Relaxed structures: P63/mmc MoS2(0001) on Fm-3m RbI(100)

15 cells of MoS2(0001) on 5 of RbI(100), with [25-70] along [01-3]; the film is strained by +3.0% and −0.8% in the plane and +0.0% along its normal. The learned potential PET-MAD placed the film on the substrate, for up to three pairs of terminations. DFT then relaxed up to 6 Å on each side of the interface, with the rest of the substrate held and the rest of the film rigid, and the same atoms of each slab alone.

The interface (25 I, 60 Mo, 25 Rb and 120 S atoms), relaxed in r2SCAN+rVV10:
230
Lattice="5.1726 10.3452 0 -10.3452 5.1726 0 0 0 53.76" pbc="T T F"
Rb 0.001 0.005 7.046
I -2.587 2.59 7.022
Rb -5.171 5.177 7.046
Rb 0.001 5.177 7.046
I -7.759 7.763 7.022
I -2.587 7.763 7.022
I 2.586 7.763 7.022
Rb -5.171 10.35 7.046
Rb 0.001 10.35 7.046
I -2.587 12.936 7.022
I -0.005 0.002 10.692
Rb -2.576 2.596 10.685
I -5.178 5.175 10.692
I -0.005 5.175 10.692
Rb -7.748 7.769 10.685
Rb -2.576 7.769 10.685
Rb 2.597 7.769 10.685
I -5.178 10.347 10.692
I -0.005 10.347 10.692
Rb -2.576 12.942 10.685
Rb 0 0 14.35
I -2.586 2.586 14.35
Rb -5.173 5.173 14.35
Rb 0 5.173 14.35
I -7.759 7.759 14.35
I -2.586 7.759 14.35
I 2.586 7.759 14.35
Rb -5.173 10.345 14.35
Rb 0 10.345 14.35
I -2.586 12.931 14.35
Rb -2.598 2.565 17.979
I -5.189 5.144 18.047
I -0.003 5.156 18.005
Rb -7.766 7.733 18.026
Rb -2.609 7.73 18.004
Rb 2.587 7.744 18.006
I -5.186 10.322 18.045
I -0.017 10.316 18.004
Rb -2.603 12.91 18.02
I -5.18 15.501 18.048
I -2.605 2.562 21.575
Rb -0.008 5.154 21.635
I -2.634 7.711 21.638
I 2.596 7.744 21.648
Rb -0.032 10.306 21.634
Rb -5.202 5.124 21.748
I -7.782 7.719 21.688
Rb -5.191 10.305 21.731
I -2.606 12.885 21.669
Rb -5.184 15.492 21.742
S -4.631 8.618 25.145
S -3.601 14.142 25.15
S 0.532 1.721 25.156
S -2.561 2.41 25.182
S -5.659 3.1 25.151
S -0.496 4.83 25.168
S -3.592 5.511 25.155
S -6.699 6.202 25.151
S 1.564 7.235 25.173
S -1.516 7.929 25.17
S -7.737 9.32 25.155
S 3.642 9.661 25.16
S 0.544 10.343 25.165
S -2.559 11.026 25.151
S -5.672 11.723 25.153
Mo -1.197 1.146 26.718
Mo 0.879 3.556 26.7
Mo -2.231 4.243 26.711
Mo -5.332 4.936 26.702
Mo -8.436 5.627 26.697
Mo 2.941 5.973 26.709
Mo -0.161 6.664 26.724
Mo -3.261 7.353 26.695
Mo -6.368 8.043 26.691
Mo 1.911 9.07 26.705
Mo -1.196 9.764 26.71
Mo -4.297 10.454 26.696
Mo 0.876 12.182 26.712
Mo -2.23 12.869 26.688
Mo -5.331 13.561 26.698
S 0.548 1.722 28.248
S -5.674 3.103 28.244
S -3.6 5.52 28.245
S -6.701 6.208 28.239
S -4.634 8.619 28.237
S -7.732 9.306 28.246
S -2.567 11.038 28.242
S -5.661 11.723 28.242
S -3.594 14.136 28.239
S -2.566 2.413 28.264
S -0.491 4.818 28.253
S 1.579 7.241 28.261
S -1.538 7.932 28.257
S 3.647 9.648 28.25
S 0.542 10.341 28.25
S -1.223 1.134 31.348
S 0.846 3.548 31.348
S -2.258 4.238 31.348
S -5.362 4.927 31.348
S -8.465 5.617 31.348
S 2.915 5.962 31.348
S -0.189 6.652 31.348
S -3.292 7.341 31.348
S -6.396 8.031 31.348
S 1.88 9.065 31.348
S -1.223 9.755 31.348
S -4.327 10.445 31.348
S 0.846 12.169 31.348
S -2.258 12.859 31.348
S -5.361 13.548 31.348
Mo 0.513 1.712 32.895
Mo -2.591 2.402 32.895
Mo -5.694 3.091 32.895
Mo -0.522 4.816 32.895
Mo -3.625 5.505 32.895
Mo -6.729 6.195 32.895
Mo 1.547 7.229 32.895
Mo -1.556 7.919 32.895
Mo -4.66 8.609 32.895
Mo -7.764 9.299 32.895
Mo 3.616 9.643 32.895
Mo 0.513 10.333 32.895
Mo -2.591 11.023 32.895
Mo -5.694 11.712 32.895
Mo -3.625 14.126 32.895
S -1.224 1.133 34.443
S 0.846 3.547 34.443
S -2.258 4.237 34.443
S -5.362 4.926 34.443
S -8.465 5.616 34.443
S 2.915 5.961 34.443
S -0.189 6.651 34.443
S -3.292 7.34 34.443
S -6.396 8.03 34.443
S 1.88 9.065 34.443
S -1.224 9.754 34.443
S -4.327 10.444 34.443
S 0.846 12.168 34.443
S -2.258 12.858 34.443
S -5.362 13.547 34.443
S 0.508 1.71 37.55
S -2.596 2.399 37.55
S -5.699 3.089 37.55
S -0.527 4.813 37.55
S -3.631 5.503 37.55
S -6.734 6.192 37.55
S 1.542 7.227 37.55
S -1.561 7.917 37.55
S -4.665 8.606 37.55
S -7.769 9.296 37.55
S 3.611 9.641 37.55
S 0.508 10.331 37.55
S -2.596 11.02 37.55
S -5.699 11.71 37.55
S -3.63 14.124 37.55
Mo -1.229 1.131 39.097
Mo 0.84 3.545 39.097
Mo -2.263 4.234 39.097
Mo -5.367 4.924 39.097
Mo -8.47 5.614 39.097
Mo 2.91 5.959 39.097
Mo -0.194 6.648 39.097
Mo -3.298 7.338 39.097
Mo -6.401 8.028 39.097
Mo 1.875 9.062 39.097
Mo -1.229 9.752 39.097
Mo -4.332 10.442 39.097
Mo 0.84 12.166 39.097
Mo -2.263 12.855 39.097
Mo -5.367 13.545 39.097
S 0.507 1.71 40.644
S -2.597 2.399 40.644
S -5.701 3.089 40.644
S -0.528 4.813 40.644
S -3.631 5.503 40.644
S -6.735 6.193 40.644
S 1.541 7.227 40.644
S -1.562 7.917 40.644
S -4.666 8.607 40.644
S -7.77 9.296 40.644
S 3.61 9.641 40.644
S 0.507 10.331 40.644
S -2.597 11.02 40.644
S -5.701 11.71 40.644
S -3.631 14.124 40.644
S -1.219 1.139 43.691
S 0.85 3.553 43.691
S -2.254 4.243 43.691
S -5.357 4.932 43.691
S -8.461 5.622 43.691
S 2.919 5.967 43.691
S -0.185 6.657 43.691
S -3.288 7.346 43.691
S -6.392 8.036 43.691
S 1.884 9.07 43.691
S -1.219 9.76 43.691
S -4.323 10.45 43.691
S 0.85 12.174 43.691
S -2.254 12.864 43.691
S -5.357 13.553 43.691
Mo 0.517 1.716 45.237
Mo -2.586 2.406 45.237
Mo -5.69 3.095 45.237
Mo -0.517 4.819 45.237
Mo -3.621 5.509 45.237
Mo -6.724 6.199 45.237
Mo 1.552 7.233 45.237
Mo -1.552 7.923 45.237
Mo -4.655 8.613 45.237
Mo -7.759 9.302 45.237
Mo 3.621 9.647 45.237
Mo 0.517 10.337 45.237
Mo -2.586 11.027 45.237
Mo -5.69 11.716 45.237
Mo -3.621 14.13 45.237
S -1.218 1.138 46.784
S 0.851 3.552 46.784
S -2.252 4.242 46.784
S -5.356 4.931 46.784
S -8.459 5.621 46.784
S 2.921 5.966 46.784
S -0.183 6.656 46.784
S -3.287 7.345 46.784
S -6.39 8.035 46.784
S 1.886 9.069 46.784
S -1.218 9.759 46.784
S -4.321 10.449 46.784
S 0.851 12.173 46.784
S -2.252 12.863 46.784
S -5.356 13.552 46.784

The strained slab of P63/mmc MoS2(0001) alone (60 Mo and 120 S atoms), relaxed in r2SCAN+rVV10:
180
Lattice="5.1726 10.3452 0 -10.3452 5.1726 0 0 0 35.84" pbc="T T F"
S 0.542 1.72 7.114
S -2.562 2.41 7.115
S -5.665 3.1 7.115
S -0.492 4.824 7.115
S -3.596 5.514 7.115
S -6.7 6.203 7.115
S 1.577 7.238 7.115
S -1.527 7.928 7.115
S -4.631 8.617 7.115
S -7.734 9.307 7.115
S 3.646 9.652 7.114
S 0.542 10.341 7.115
S -2.562 11.031 7.115
S -5.665 11.721 7.114
S -3.596 14.135 7.114
Mo -1.193 1.142 8.658
Mo 0.876 3.556 8.658
Mo -2.228 4.246 8.658
Mo -5.332 4.935 8.658
Mo -8.435 5.625 8.658
Mo 2.945 5.97 8.658
Mo -0.159 6.66 8.658
Mo -3.262 7.349 8.658
Mo -6.366 8.039 8.658
Mo 1.91 9.073 8.658
Mo -1.193 9.763 8.658
Mo -4.297 10.453 8.658
Mo 0.876 12.177 8.658
Mo -2.228 12.867 8.658
Mo -5.331 13.556 8.658
S 0.542 1.72 10.201
S -2.561 2.41 10.201
S -5.665 3.1 10.201
S -0.492 4.824 10.201
S -3.596 5.514 10.201
S -6.7 6.203 10.201
S 1.577 7.238 10.201
S -1.527 7.928 10.201
S -4.631 8.617 10.201
S -7.734 9.307 10.201
S 3.646 9.652 10.201
S 0.542 10.341 10.201
S -2.562 11.031 10.201
S -5.665 11.721 10.201
S -3.596 14.135 10.201
S -1.186 1.143 13.273
S 0.883 3.557 13.273
S -2.221 4.247 13.273
S -5.324 4.936 13.273
S -8.428 5.626 13.273
S 2.952 5.971 13.273
S -0.152 6.66 13.273
S -3.255 7.35 13.273
S -6.359 8.04 13.273
S 1.917 9.074 13.273
S -1.186 9.764 13.273
S -4.29 10.454 13.273
S 0.883 12.178 13.273
S -2.221 12.867 13.273
S -5.324 13.557 13.273
Mo 0.55 1.721 14.82
Mo -2.554 2.411 14.82
Mo -5.657 3.1 14.82
Mo -0.485 4.824 14.82
Mo -3.588 5.514 14.82
Mo -6.692 6.204 14.82
Mo 1.584 7.238 14.82
Mo -1.519 7.928 14.82
Mo -4.623 8.618 14.82
Mo -7.726 9.307 14.82
Mo 3.653 9.652 14.82
Mo 0.55 10.342 14.82
Mo -2.554 11.032 14.82
Mo -5.657 11.721 14.82
Mo -3.588 14.135 14.82
S -1.186 1.142 16.368
S 0.883 3.556 16.368
S -2.221 4.246 16.368
S -5.324 4.935 16.368
S -8.428 5.625 16.368
S 2.952 5.97 16.368
S -0.152 6.659 16.368
S -3.255 7.349 16.368
S -6.359 8.039 16.368
S 1.917 9.073 16.368
S -1.186 9.763 16.368
S -4.29 10.453 16.368
S 0.883 12.177 16.368
S -2.221 12.867 16.368
S -5.324 13.556 16.368
S 0.545 1.718 19.474
S -2.559 2.408 19.474
S -5.662 3.098 19.474
S -0.49 4.822 19.474
S -3.593 5.512 19.474
S -6.697 6.201 19.474
S 1.579 7.236 19.474
S -1.524 7.926 19.474
S -4.628 8.615 19.474
S -7.731 9.305 19.474
S 3.648 9.65 19.474
S 0.545 10.339 19.474
S -2.559 11.029 19.474
S -5.662 11.719 19.474
S -3.593 14.133 19.474
Mo -1.191 1.14 21.022
Mo 0.878 3.554 21.022
Mo -2.226 4.243 21.022
Mo -5.33 4.933 21.022
Mo -8.433 5.623 21.022
Mo 2.947 5.968 21.022
Mo -0.157 6.657 21.022
Mo -3.26 7.347 21.022
Mo -6.364 8.037 21.022
Mo 1.912 9.071 21.022
Mo -1.191 9.761 21.022
Mo -4.295 10.45 21.022
Mo 0.878 12.175 21.022
Mo -2.226 12.864 21.022
Mo -5.33 13.554 21.022
S 0.544 1.719 22.569
S -2.56 2.408 22.569
S -5.663 3.098 22.569
S -0.491 4.822 22.569
S -3.594 5.512 22.569
S -6.698 6.202 22.569
S 1.578 7.236 22.569
S -1.525 7.926 22.569
S -4.629 8.615 22.569
S -7.732 9.305 22.569
S 3.647 9.65 22.569
S 0.544 10.34 22.569
S -2.56 11.029 22.569
S -5.663 11.719 22.569
S -3.594 14.133 22.569
S -1.182 1.148 25.615
S 0.887 3.562 25.615
S -2.216 4.252 25.615
S -5.32 4.941 25.615
S -8.424 5.631 25.615
S 2.956 5.976 25.615
S -0.147 6.665 25.615
S -3.251 7.355 25.615
S -6.355 8.045 25.615
S 1.922 9.079 25.615
S -1.182 9.769 25.615
S -4.286 10.459 25.615
S 0.887 12.183 25.615
S -2.216 12.873 25.615
S -5.32 13.562 25.615
Mo 0.555 1.725 27.162
Mo -2.549 2.414 27.162
Mo -5.652 3.104 27.162
Mo -0.48 4.828 27.162
Mo -3.583 5.518 27.162
Mo -6.687 6.208 27.162
Mo 1.589 7.242 27.162
Mo -1.515 7.932 27.162
Mo -4.618 8.622 27.162
Mo -7.722 9.311 27.162
Mo 3.658 9.656 27.162
Mo 0.555 10.346 27.162
Mo -2.549 11.036 27.162
Mo -5.652 11.725 27.162
Mo -3.583 14.139 27.162
S -1.18 1.147 28.709
S 0.889 3.561 28.709
S -2.215 4.251 28.709
S -5.319 4.94 28.709
S -8.422 5.63 28.709
S 2.958 5.975 28.709
S -0.146 6.665 28.709
S -3.25 7.354 28.709
S -6.353 8.044 28.709
S 1.923 9.078 28.709
S -1.18 9.768 28.709
S -4.284 10.458 28.709
S 0.889 12.182 28.709
S -2.215 12.872 28.709
S -5.319 13.561 28.709
